Relaxed crystal structures

Cu20O8(NO4)(AsO4)7 (P1), relaxed in r2SCAN+U:
{"group": "P1", "cell": {"a": 8.86, "b": 10.155, "c": 10.825, "alpha": 106.96, "beta": 101.95, "gamma": 115.4}, "sites": [["Cu", "1a", 0, 0, 0], ["Cu", "1a", 0.5058, 0.0094, 0.5041], ["Cu", "1a", 0.4108, 0.9652, 0.2171], ["Cu", "1a", 0.9167, 0.9635, 0.7164], ["Cu", "1a", 0.5978, 0.5451, 0.2798], ["Cu", "1a", 0.1102, 0.5469, 0.7872], ["Cu", "1a", 0.1893, 0.3557, 0.2883], ["Cu", "1a", 0.6901, 0.858, 0.2863], ["Cu", "1a", 0.8035, 0.1423, 0.1918], ["Cu", "1a", 0.3097, 0.6547, 0.2198], ["Cu", "1a", 0.0079, 0.5044, 0.5043], ["Cu", "1a", 0.4947, 0.5169, 0.0013], ["Cu", "1a", 0.4045, 0.4856, 0.7288], ["Cu", "1a", 0.9088, 0.4657, 0.2239], ["Cu", "1a", 0.5688, 0.0357, 0.791], ["Cu", "1a", 0.0939, 0.044, 0.2828], ["Cu", "1a", 0.2018, 0.8609, 0.7937], ["Cu", "1a", 0.6925, 0.3558, 0.7864], ["Cu", "1a", 0.8176, 0.6519, 0.7161], ["Cu", "1a", 0.3146, 0.1672, 0.7153], ["N", "1a", 0.5281, 0.8255, 0.9426], ["As", "1a", 0.0322, 0.3203, 0.9475], ["As", "1a", 0.4675, 0.6884, 0.556], ["As", "1a", 0.9665, 0.1865, 0.5534], ["As", "1a", 0.5385, 0.3244, 0.4463], ["As", "1a", 0.0396, 0.8251, 0.4479], ["As", "1a", 0.4642, 0.1901, 0.0575], ["As", "1a", 0.9691, 0.6848, 0.0562], ["O", "1a", 0.4887, 0.8762, 0.3292], ["O", "1a", 0.9919, 0.8721, 0.8282], ["O", "1a", 0.5184, 0.6402, 0.1762], ["O", "1a", 0.0355, 0.6416, 0.6815], ["O", "1a", 0.3489, 0.7771, 0.8878], ["O", "1a", 0.8201, 0.769, 0.384], ["O", "1a", 0.6841, 0.7378, 0.6229], ["O", "1a", 0.1884, 0.7388, 0.1154], ["O", "1a", 0.3347, 0.068, 0.117], ["O", "1a", 0.8425, 0.0681, 0.6181], ["O", "1a", 0.6667, 0.4413, 0.3824], ["O", "1a", 0.1679, 0.4362, 0.886], ["O", "1a", 0.5463, 0.6896, 0.9149], ["O", "1a", 0.0444, 0.1519, 0.911], ["O", "1a", 0.4599, 0.8586, 0.5943], ["O", "1a", 0.9476, 0.3518, 0.5944], ["O", "1a", 0.5967, 0.9141, 0.0916], ["O", "1a", 0.1124, 0.4297, 0.1246], ["O", "1a", 0.3865, 0.5816, 0.3786], ["O", "1a", 0.8872, 0.0782, 0.3763], ["O", "1a", 0.488, 0.3922, 0.8316], ["O", "1a", 0.9769, 0.3647, 0.3264], ["O", "1a", 0.5138, 0.1366, 0.6775], ["O", "1a", 0.0164, 0.1342, 0.1719], ["O", "1a", 0.3196, 0.2705, 0.3838], ["O", "1a", 0.8135, 0.2649, 0.8831], ["O", "1a", 0.6824, 0.2437, 0.1183], ["O", "1a", 0.189, 0.2507, 0.6173], ["O", "1a", 0.3265, 0.5682, 0.6109], ["O", "1a", 0.8415, 0.5703, 0.1216], ["O", "1a", 0.63, 0.9195, 0.8903], ["O", "1a", 0.1673, 0.9396, 0.382], ["O", "1a", 0.5514, 0.1562, 0.4083], ["O", "1a", 0.0584, 0.6599, 0.4146], ["O", "1a", 0.4448, 0.3539, 0.0918], ["O", "1a", 0.9522, 0.8505, 0.0919], ["O", "1a", 0.6223, 0.429, 0.6236], ["O", "1a", 0.1184, 0.9391, 0.6243], ["O", "1a", 0.3882, 0.0858, 0.8798], ["O", "1a", 0.8914, 0.5778, 0.8792]]}

Cu20CrO12(AsO4)7 (P1), relaxed in r2SCAN+U:
{"group": "P1", "cell": {"a": 8.821, "b": 10.181, "c": 10.857, "alpha": 106.56, "beta": 101.95, "gamma": 115}, "sites": [["Cu", "1a", 0, 0, 0], ["Cu", "1a", 0.4987, -0.0007, 0.4987], ["Cu", "1a", 0.4028, 0.9598, 0.2217], ["Cu", "1a", 0.904, 0.9588, 0.7192], ["Cu", "1a", 0.5979, 0.5411, 0.2776], ["Cu", "1a", 0.0942, 0.5411, 0.7825], ["Cu", "1a", 0.189, 0.3502, 0.284], ["Cu", "1a", 0.692, 0.8518, 0.2804], ["Cu", "1a", 0.8049, 0.1491, 0.2203], ["Cu", "1a", 0.3093, 0.6477, 0.217], ["Cu", "1a", 0.0016, 0.5007, 0.5017], ["Cu", "1a", 0.5019, 0.5005, -0.0021], ["Cu", "1a", 0.4003, 0.4607, 0.7218], ["Cu", "1a", 0.9038, 0.4592, 0.2209], ["Cu", "1a", 0.6019, 0.0412, 0.7776], ["Cu", "1a", 0.095, 0.0404, 0.2794], ["Cu", "1a", 0.191, 0.8514, 0.7858], ["Cu", "1a", 0.6906, 0.351, 0.7821], ["Cu", "1a", 0.809, 0.6482, 0.7142], ["Cu", "1a", 0.3089, 0.1478, 0.7169], ["Cr", "1a", 0.5381, 0.8208, 0.9469], ["As", "1a", 0.0369, 0.3186, 0.946], ["As", "1a", 0.4608, 0.6802, 0.5537], ["As", "1a", 0.964, 0.1813, 0.5544], ["As", "1a", 0.5369, 0.3187, 0.4444], ["As", "1a", 0.0347, 0.8188, 0.4458], ["As", "1a", 0.4647, 0.1811, 0.0536], ["As", "1a", 0.9652, 0.6812, 0.054], ["O", "1a", 0.4791, 0.8651, 0.3283], ["O", "1a", 0.9798, 0.8661, 0.828], ["O", "1a", 0.5212, 0.6341, 0.169], ["O", "1a", 0.0195, 0.6337, 0.6728], ["O", "1a", 0.3192, 0.7655, 0.8822], ["O", "1a", 0.8151, 0.7661, 0.3849], ["O", "1a", 0.6804, 0.7347, 0.6176], ["O", "1a", 0.1853, 0.735, 0.1139], ["O", "1a", 0.3365, 0.0637, 0.117], ["O", "1a", 0.8355, 0.0642, 0.6179], ["O", "1a", 0.664, 0.4349, 0.3797], ["O", "1a", 0.1645, 0.4354, 0.882], ["O", "1a", 0.548, 0.6507, 0.9034], ["O", "1a", 0.0521, 0.1521, 0.9079], ["O", "1a", 0.4472, 0.8478, 0.5925], ["O", "1a", 0.9488, 0.3478, 0.5928], ["O", "1a", 0.6178, 0.9257, 0.1245], ["O", "1a", 0.1165, 0.4246, 0.1218], ["O", "1a", 0.3817, 0.575, 0.3777], ["O", "1a", 0.884, 0.0762, 0.378], ["O", "1a", 0.4806, 0.3657, 0.8273], ["O", "1a", 0.9803, 0.3668, 0.3298], ["O", "1a", 0.5202, 0.1333, 0.6706], ["O", "1a", 0.0178, 0.1328, 0.171], ["O", "1a", 0.3172, 0.2645, 0.3832], ["O", "1a", 0.8171, 0.2649, 0.884], ["O", "1a", 0.6843, 0.2339, 0.1143], ["O", "1a", 0.1831, 0.2337, 0.6155], ["O", "1a", 0.3309, 0.5626, 0.616], ["O", "1a", 0.8383, 0.5659, 0.1193], ["O", "1a", 0.6659, 0.9365, 0.8827], ["O", "1a", 0.1623, 0.9341, 0.3807], ["O", "1a", 0.553, 0.1523, 0.4066], ["O", "1a", 0.0497, 0.6521, 0.4086], ["O", "1a", 0.45, 0.348, 0.0914], ["O", "1a", 0.9484, 0.847, 0.0911], ["O", "1a", 0.6193, 0.424, 0.6202], ["O", "1a", 0.1148, 0.9248, 0.6216], ["O", "1a", 0.3831, 0.0749, 0.8777], ["O", "1a", 0.8842, 0.5744, 0.8782]]}

Cu20O8(AsO4)7(SeO4) (P1), relaxed in r2SCAN+U:
{"group": "P1", "cell": {"a": 8.855, "b": 10.228, "c": 10.885, "alpha": 106.99, "beta": 101.82, "gamma": 114.92}, "sites": [["Cu", "1a", 0, 0, 0], ["Cu", "1a", 0.4939, -0.0001, 0.4982], ["Cu", "1a", 0.3911, 0.9574, 0.2209], ["Cu", "1a", 0.8966, 0.9599, 0.7185], ["Cu", "1a", 0.5905, 0.5371, 0.2767], ["Cu", "1a", 0.0748, 0.5329, 0.7791], ["Cu", "1a", 0.1865, 0.3504, 0.2809], ["Cu", "1a", 0.6812, 0.8475, 0.2891], ["Cu", "1a", 0.8061, 0.1504, 0.219], ["Cu", "1a", 0.3026, 0.6463, 0.2129], ["Cu", "1a", -0.002, 0.501, 0.5016], ["Cu", "1a", 0.4912, 0.494, -0.0025], ["Cu", "1a", 0.3966, 0.4535, 0.7065], ["Cu", "1a", 0.8992, 0.4576, 0.2192], ["Cu", "1a", 0.5894, 0.0433, 0.7762], ["Cu", "1a", 0.0897, 0.0385, 0.2778], ["Cu", "1a", 0.183, 0.8528, 0.7803], ["Cu", "1a", 0.6815, 0.3513, 0.7843], ["Cu", "1a", 0.8017, 0.6489, 0.7141], ["Cu", "1a", 0.3027, 0.1489, 0.7126], ["Se", "1a", 0.5342, 0.8207, 0.9439], ["As", "1a", 0.0274, 0.3172, 0.9446], ["As", "1a", 0.4566, 0.6812, 0.5509], ["As", "1a", 0.953, 0.1784, 0.5514], ["As", "1a", 0.53, 0.3182, 0.4432], ["As", "1a", 0.0309, 0.8166, 0.4431], ["As", "1a", 0.458, 0.1777, 0.0537], ["As", "1a", 0.9587, 0.6797, 0.0532], ["O", "1a", 0.4736, 0.8649, 0.3256], ["O", "1a", 0.977, 0.8674, 0.8255], ["O", "1a", 0.5117, 0.6298, 0.1706], ["O", "1a", 0.0157, 0.6345, 0.6737], ["O", "1a", 0.3204, 0.7677, 0.8822], ["O", "1a", 0.8118, 0.7614, 0.3824], ["O", "1a", 0.6759, 0.7363, 0.6163], ["O", "1a", 0.1777, 0.7327, 0.1115], ["O", "1a", 0.3272, 0.0587, 0.1138], ["O", "1a", 0.8253, 0.0622, 0.6149], ["O", "1a", 0.6577, 0.4323, 0.3787], ["O", "1a", 0.1527, 0.4344, 0.881], ["O", "1a", 0.5513, 0.6602, 0.9074], ["O", "1a", 0.0429, 0.1513, 0.9063], ["O", "1a", 0.4422, 0.8479, 0.5891], ["O", "1a", 0.9385, 0.3449, 0.5882], ["O", "1a", 0.6107, 0.9236, 0.1164], ["O", "1a", 0.1089, 0.423, 0.1212], ["O", "1a", 0.3787, 0.5736, 0.3754], ["O", "1a", 0.87, 0.072, 0.3745], ["O", "1a", 0.4738, 0.3683, 0.8227], ["O", "1a", 0.9768, 0.3669, 0.3287], ["O", "1a", 0.5103, 0.1346, 0.6678], ["O", "1a", 0.0146, 0.1322, 0.1705], ["O", "1a", 0.3107, 0.264, 0.3817], ["O", "1a", 0.8091, 0.2646, 0.8836], ["O", "1a", 0.6771, 0.231, 0.1157], ["O", "1a", 0.1698, 0.2292, 0.6123], ["O", "1a", 0.3289, 0.5667, 0.615], ["O", "1a", 0.8331, 0.563, 0.1169], ["O", "1a", 0.6571, 0.9363, 0.8812], ["O", "1a", 0.1559, 0.9313, 0.3773], ["O", "1a", 0.5436, 0.151, 0.406], ["O", "1a", 0.0466, 0.6506, 0.4066], ["O", "1a", 0.4411, 0.3423, 0.0919], ["O", "1a", 0.9424, 0.8454, 0.09], ["O", "1a", 0.6103, 0.4267, 0.6188], ["O", "1a", 0.113, 0.9243, 0.619], ["O", "1a", 0.3786, 0.0736, 0.8771], ["O", "1a", 0.8781, 0.5742, 0.8765]]}

Cu20O8(AsO4)7(SO4) (P1), relaxed in r2SCAN+U:
{"group": "P1", "cell": {"a": 8.84, "b": 10.187, "c": 10.865, "alpha": 106.81, "beta": 102.08, "gamma": 114.76}, "sites": [["Cu", "1a", 0, 0, 0], ["Cu", "1a", 0.4957, 0.0029, 0.5002], ["Cu", "1a", 0.3873, 0.9601, 0.2203], ["Cu", "1a", 0.8986, 0.9593, 0.7156], ["Cu", "1a", 0.5878, 0.5383, 0.2752], ["Cu", "1a", 0.0768, 0.5333, 0.7842], ["Cu", "1a", 0.1847, 0.3514, 0.2814], ["Cu", "1a", 0.6766, 0.8477, 0.2896], ["Cu", "1a", 0.8036, 0.148, 0.2114], ["Cu", "1a", 0.2986, 0.6482, 0.2157], ["Cu", "1a", -0.0009, 0.5011, 0.5034], ["Cu", "1a", 0.4822, 0.5003, -0.0058], ["Cu", "1a", 0.3945, 0.4564, 0.7049], ["Cu", "1a", 0.8974, 0.4593, 0.2213], ["Cu", "1a", 0.5813, 0.0405, 0.7813], ["Cu", "1a", 0.0865, 0.0402, 0.28], ["Cu", "1a", 0.1842, 0.8535, 0.7841], ["Cu", "1a", 0.6817, 0.3523, 0.7847], ["Cu", "1a", 0.8061, 0.6493, 0.7094], ["Cu", "1a", 0.3019, 0.153, 0.7125], ["S", "1a", 0.5319, 0.8232, 0.9452], ["As", "1a", 0.0274, 0.317, 0.9466], ["As", "1a", 0.4545, 0.6825, 0.5503], ["As", "1a", 0.95, 0.1777, 0.5488], ["As", "1a", 0.5282, 0.3193, 0.4432], ["As", "1a", 0.0299, 0.8178, 0.444], ["As", "1a", 0.4562, 0.1813, 0.0519], ["As", "1a", 0.9578, 0.6807, 0.0535], ["O", "1a", 0.4734, 0.8673, 0.3252], ["O", "1a", 0.9772, 0.8668, 0.8253], ["O", "1a", 0.509, 0.6322, 0.1688], ["O", "1a", 0.018, 0.6353, 0.6765], ["O", "1a", 0.3415, 0.778, 0.8895], ["O", "1a", 0.8101, 0.7617, 0.3812], ["O", "1a", 0.673, 0.7363, 0.6178], ["O", "1a", 0.1779, 0.7338, 0.1104], ["O", "1a", 0.3253, 0.0643, 0.1135], ["O", "1a", 0.8235, 0.061, 0.6128], ["O", "1a", 0.6542, 0.433, 0.3775], ["O", "1a", 0.1587, 0.4336, 0.8852], ["O", "1a", 0.5456, 0.6779, 0.9146], ["O", "1a", 0.0398, 0.1488, 0.9079], ["O", "1a", 0.441, 0.8498, 0.589], ["O", "1a", 0.9348, 0.3437, 0.5866], ["O", "1a", 0.6084, 0.9186, 0.0998], ["O", "1a", 0.107, 0.4239, 0.1232], ["O", "1a", 0.3774, 0.5764, 0.3739], ["O", "1a", 0.8674, 0.0692, 0.3717], ["O", "1a", 0.4729, 0.3742, 0.8245], ["O", "1a", 0.9728, 0.3648, 0.3287], ["O", "1a", 0.5095, 0.1359, 0.6705], ["O", "1a", 0.0122, 0.1329, 0.1697], ["O", "1a", 0.3089, 0.2661, 0.3834], ["O", "1a", 0.8093, 0.2642, 0.8828], ["O", "1a", 0.6747, 0.2338, 0.115], ["O", "1a", 0.1681, 0.2304, 0.6105], ["O", "1a", 0.3227, 0.5645, 0.6101], ["O", "1a", 0.8332, 0.5669, 0.1196], ["O", "1a", 0.6389, 0.9221, 0.8842], ["O", "1a", 0.1548, 0.9309, 0.3769], ["O", "1a", 0.5408, 0.1512, 0.4055], ["O", "1a", 0.0467, 0.652, 0.4099], ["O", "1a", 0.4402, 0.3473, 0.0872], ["O", "1a", 0.9436, 0.8476, 0.0897], ["O", "1a", 0.611, 0.4274, 0.6193], ["O", "1a", 0.1101, 0.9279, 0.6195], ["O", "1a", 0.3772, 0.0757, 0.8756], ["O", "1a", 0.8764, 0.5736, 0.8775]]}

Cu20O8(AsO4)7(PO4) (P1), relaxed in r2SCAN+U:
{"group": "P1", "cell": {"a": 8.839, "b": 10.169, "c": 10.838, "alpha": 106.69, "beta": 102.04, "gamma": 115.12}, "sites": [["Cu", "1a", 0, 0, 0], ["Cu", "1a", 0.5052, 0.0043, 0.5028], ["Cu", "1a", 0.4033, 0.9615, 0.2214], ["Cu", "1a", 0.9073, 0.9611, 0.7202], ["Cu", "1a", 0.5979, 0.543, 0.2794], ["Cu", "1a", 0.1034, 0.5442, 0.7833], ["Cu", "1a", 0.1902, 0.3525, 0.2857], ["Cu", "1a", 0.6903, 0.8532, 0.2815], ["Cu", "1a", 0.807, 0.1456, 0.2091], ["Cu", "1a", 0.3086, 0.651, 0.2196], ["Cu", "1a", 0.0035, 0.5012, 0.5025], ["Cu", "1a", 0.5013, 0.5081, 0.0007], ["Cu", "1a", 0.4043, 0.4673, 0.7241], ["Cu", "1a", 0.9046, 0.4605, 0.2216], ["Cu", "1a", 0.5914, 0.0389, 0.7825], ["Cu", "1a", 0.0956, 0.0417, 0.2814], ["Cu", "1a", 0.1957, 0.8544, 0.7888], ["Cu", "1a", 0.6926, 0.3522, 0.7824], ["Cu", "1a", 0.8124, 0.6492, 0.7167], ["Cu", "1a", 0.3097, 0.1535, 0.7199], ["P", "1a", 0.5339, 0.8205, 0.9454], ["As", "1a", 0.0354, 0.3199, 0.9471], ["As", "1a", 0.464, 0.6825, 0.5552], ["As", "1a", 0.9653, 0.1824, 0.5542], ["As", "1a", 0.5379, 0.321, 0.446], ["As", "1a", 0.0372, 0.8207, 0.4469], ["As", "1a", 0.4639, 0.1843, 0.0556], ["As", "1a", 0.9662, 0.6825, 0.0552], ["O", "1a", 0.4837, 0.8701, 0.3295], ["O", "1a", 0.9841, 0.8679, 0.8285], ["O", "1a", 0.5176, 0.6355, 0.1729], ["O", "1a", 0.0257, 0.6365, 0.6756], ["O", "1a", 0.3329, 0.7703, 0.8873], ["O", "1a", 0.818, 0.7675, 0.3842], ["O", "1a", 0.6829, 0.7356, 0.6192], ["O", "1a", 0.186, 0.7362, 0.1152], ["O", "1a", 0.335, 0.0652, 0.1175], ["O", "1a", 0.8376, 0.0656, 0.6183], ["O", "1a", 0.6658, 0.4384, 0.3827], ["O", "1a", 0.1659, 0.4358, 0.8839], ["O", "1a", 0.5457, 0.6667, 0.911], ["O", "1a", 0.0498, 0.1527, 0.9097], ["O", "1a", 0.4494, 0.8493, 0.5925], ["O", "1a", 0.9498, 0.3491, 0.5939], ["O", "1a", 0.6142, 0.9184, 0.1071], ["O", "1a", 0.1146, 0.4266, 0.1235], ["O", "1a", 0.3835, 0.5772, 0.3782], ["O", "1a", 0.8844, 0.0761, 0.3773], ["O", "1a", 0.4832, 0.3743, 0.8303], ["O", "1a", 0.9788, 0.3651, 0.3283], ["O", "1a", 0.518, 0.1339, 0.6741], ["O", "1a", 0.0185, 0.1336, 0.1719], ["O", "1a", 0.3185, 0.2668, 0.3842], ["O", "1a", 0.816, 0.2653, 0.8846], ["O", "1a", 0.6825, 0.2366, 0.1164], ["O", "1a", 0.1857, 0.2382, 0.6166], ["O", "1a", 0.3312, 0.5625, 0.6144], ["O", "1a", 0.8387, 0.5671, 0.12], ["O", "1a", 0.6447, 0.9253, 0.8832], ["O", "1a", 0.1649, 0.9358, 0.3817], ["O", "1a", 0.5534, 0.1543, 0.4081], ["O", "1a", 0.0526, 0.654, 0.4104], ["O", "1a", 0.4482, 0.3503, 0.0923], ["O", "1a", 0.95, 0.8485, 0.092], ["O", "1a", 0.6192, 0.4258, 0.6229], ["O", "1a", 0.1161, 0.9285, 0.6232], ["O", "1a", 0.3838, 0.0789, 0.8786], ["O", "1a", 0.8868, 0.5759, 0.8787]]}

Cu20GeO12(AsO4)7 (P1), relaxed in r2SCAN+U:
{"group": "P1", "cell": {"a": 8.818, "b": 10.129, "c": 10.828, "alpha": 106.28, "beta": 102.64, "gamma": 114.37}, "sites": [["Cu", "1a", 0, 0, 0], ["Cu", "1a", 0.5136, 0.0029, 0.5035], ["Cu", "1a", 0.4289, 0.9618, 0.2192], ["Cu", "1a", 0.9162, 0.9624, 0.7254], ["Cu", "1a", 0.6113, 0.5483, 0.2848], ["Cu", "1a", 0.1192, 0.5483, 0.7835], ["Cu", "1a", 0.2043, 0.354, 0.2867], ["Cu", "1a", 0.7144, 0.8583, 0.2763], ["Cu", "1a", 0.8234, 0.154, 0.2214], ["Cu", "1a", 0.3171, 0.6533, 0.2279], ["Cu", "1a", 0.0135, 0.5027, 0.5027], ["Cu", "1a", 0.516, 0.5035, 0.0037], ["Cu", "1a", 0.4183, 0.4622, 0.7294], ["Cu", "1a", 0.9194, 0.4643, 0.2224], ["Cu", "1a", 0.6159, 0.0408, 0.7843], ["Cu", "1a", 0.1114, 0.0443, 0.2835], ["Cu", "1a", 0.2057, 0.8516, 0.7856], ["Cu", "1a", 0.713, 0.3521, 0.7769], ["Cu", "1a", 0.8231, 0.6515, 0.7231], ["Cu", "1a", 0.32, 0.151, 0.7285], ["Ge", "1a", 0.5498, 0.8216, 0.9531], ["As", "1a", 0.0515, 0.3236, 0.9498], ["As", "1a", 0.4804, 0.6839, 0.5577], ["As", "1a", 0.9826, 0.1849, 0.5593], ["As", "1a", 0.5502, 0.3204, 0.4498], ["As", "1a", 0.0487, 0.8234, 0.4505], ["As", "1a", 0.4801, 0.1879, 0.0555], ["As", "1a", 0.9779, 0.6848, 0.0569], ["O", "1a", 0.4945, 0.8675, 0.334], ["O", "1a", 0.9914, 0.8682, 0.8334], ["O", "1a", 0.5366, 0.6384, 0.1682], ["O", "1a", 0.0317, 0.6359, 0.6721], ["O", "1a", 0.3238, 0.7677, 0.8899], ["O", "1a", 0.8285, 0.772, 0.3867], ["O", "1a", 0.6993, 0.7353, 0.6147], ["O", "1a", 0.1972, 0.7376, 0.1208], ["O", "1a", 0.3602, 0.0784, 0.1263], ["O", "1a", 0.853, 0.0699, 0.6224], ["O", "1a", 0.6744, 0.4387, 0.3857], ["O", "1a", 0.1804, 0.4379, 0.8861], ["O", "1a", 0.5644, 0.6448, 0.9169], ["O", "1a", 0.0682, 0.1572, 0.9129], ["O", "1a", 0.4622, 0.8494, 0.5957], ["O", "1a", 0.968, 0.3522, 0.5966], ["O", "1a", 0.632, 0.934, 0.1365], ["O", "1a", 0.1292, 0.4289, 0.1263], ["O", "1a", 0.398, 0.5788, 0.3791], ["O", "1a", 0.9072, 0.0811, 0.3834], ["O", "1a", 0.4973, 0.3682, 0.8405], ["O", "1a", 0.9958, 0.3709, 0.3317], ["O", "1a", 0.5348, 0.1357, 0.676], ["O", "1a", 0.0324, 0.1377, 0.1751], ["O", "1a", 0.3313, 0.2688, 0.3902], ["O", "1a", 0.8312, 0.27, 0.8877], ["O", "1a", 0.6991, 0.2417, 0.1157], ["O", "1a", 0.2029, 0.2375, 0.6226], ["O", "1a", 0.3546, 0.5651, 0.6203], ["O", "1a", 0.85, 0.5703, 0.1216], ["O", "1a", 0.6857, 0.9367, 0.8865], ["O", "1a", 0.1777, 0.9388, 0.3875], ["O", "1a", 0.5692, 0.1557, 0.4126], ["O", "1a", 0.0621, 0.6555, 0.4118], ["O", "1a", 0.4645, 0.3578, 0.0916], ["O", "1a", 0.9622, 0.8517, 0.0957], ["O", "1a", 0.6331, 0.4252, 0.628], ["O", "1a", 0.1278, 0.9273, 0.6273], ["O", "1a", 0.3938, 0.0788, 0.8795], ["O", "1a", 0.897, 0.5783, 0.8805]]}

Cu20TaO12(AsO4)7 (P1), relaxed in r2SCAN+U:
{"group": "P1", "cell": {"a": 8.858, "b": 10.216, "c": 10.881, "alpha": 106.46, "beta": 102, "gamma": 114.98}, "sites": [["Cu", "1a", 0, 0, 0], ["Cu", "1a", 0.4916, -0.006, 0.4946], ["Cu", "1a", 0.3973, 0.955, 0.2195], ["Cu", "1a", 0.8961, 0.9567, 0.7212], ["Cu", "1a", 0.5912, 0.5366, 0.2777], ["Cu", "1a", 0.0833, 0.5343, 0.7725], ["Cu", "1a", 0.1848, 0.3466, 0.282], ["Cu", "1a", 0.6883, 0.8485, 0.283], ["Cu", "1a", 0.8047, 0.1494, 0.2264], ["Cu", "1a", 0.3059, 0.6434, 0.2129], ["Cu", "1a", -0.0094, 0.4959, 0.4956], ["Cu", "1a", 0.5004, 0.4891, -0.0016], ["Cu", "1a", 0.4022, 0.4479, 0.7193], ["Cu", "1a", 0.898, 0.4556, 0.2172], ["Cu", "1a", 0.6053, 0.0414, 0.7702], ["Cu", "1a", 0.0906, 0.0369, 0.2776], ["Cu", "1a", 0.1792, 0.844, 0.7775], ["Cu", "1a", 0.6864, 0.3475, 0.7801], ["Cu", "1a", 0.8007, 0.6457, 0.7158], ["Cu", "1a", 0.3047, 0.1378, 0.7134], ["Ta", "1a", 0.5334, 0.8118, 0.943], ["As", "1a", 0.0342, 0.3169, 0.943], ["As", "1a", 0.462, 0.6784, 0.5539], ["As", "1a", 0.9623, 0.1786, 0.5549], ["As", "1a", 0.5301, 0.3143, 0.4434], ["As", "1a", 0.0294, 0.8138, 0.4426], ["As", "1a", 0.4592, 0.1751, 0.052], ["As", "1a", 0.9577, 0.6778, 0.0513], ["O", "1a", 0.4722, 0.8598, 0.3256], ["O", "1a", 0.972, 0.8628, 0.8278], ["O", "1a", 0.5165, 0.6297, 0.168], ["O", "1a", 0.0059, 0.6271, 0.6643], ["O", "1a", 0.2959, 0.7561, 0.8784], ["O", "1a", 0.8106, 0.7611, 0.382], ["O", "1a", 0.6815, 0.7322, 0.6104], ["O", "1a", 0.1763, 0.7311, 0.1145], ["O", "1a", 0.3319, 0.0611, 0.1177], ["O", "1a", 0.833, 0.0631, 0.6182], ["O", "1a", 0.6571, 0.4301, 0.3789], ["O", "1a", 0.1573, 0.433, 0.8771], ["O", "1a", 0.5531, 0.6325, 0.9045], ["O", "1a", 0.0507, 0.1514, 0.906], ["O", "1a", 0.4449, 0.8436, 0.589], ["O", "1a", 0.945, 0.3433, 0.5882], ["O", "1a", 0.6175, 0.9309, 0.134], ["O", "1a", 0.1151, 0.4216, 0.1186], ["O", "1a", 0.3769, 0.569, 0.3787], ["O", "1a", 0.8828, 0.0727, 0.3794], ["O", "1a", 0.4749, 0.3512, 0.8262], ["O", "1a", 0.9776, 0.3655, 0.3269], ["O", "1a", 0.517, 0.1305, 0.666], ["O", "1a", 0.0144, 0.1302, 0.17], ["O", "1a", 0.3112, 0.2607, 0.3827], ["O", "1a", 0.8153, 0.2643, 0.8824], ["O", "1a", 0.6787, 0.2291, 0.1142], ["O", "1a", 0.1798, 0.229, 0.6156], ["O", "1a", 0.3468, 0.5716, 0.63], ["O", "1a", 0.8304, 0.5606, 0.115], ["O", "1a", 0.6674, 0.9367, 0.8705], ["O", "1a", 0.157, 0.9316, 0.38], ["O", "1a", 0.5468, 0.149, 0.4057], ["O", "1a", 0.0441, 0.6478, 0.4033], ["O", "1a", 0.4454, 0.3422, 0.0911], ["O", "1a", 0.9425, 0.8442, 0.0898], ["O", "1a", 0.6105, 0.421, 0.619], ["O", "1a", 0.1112, 0.917, 0.6184], ["O", "1a", 0.3761, 0.0669, 0.877], ["O", "1a", 0.8754, 0.5721, 0.8756]]}
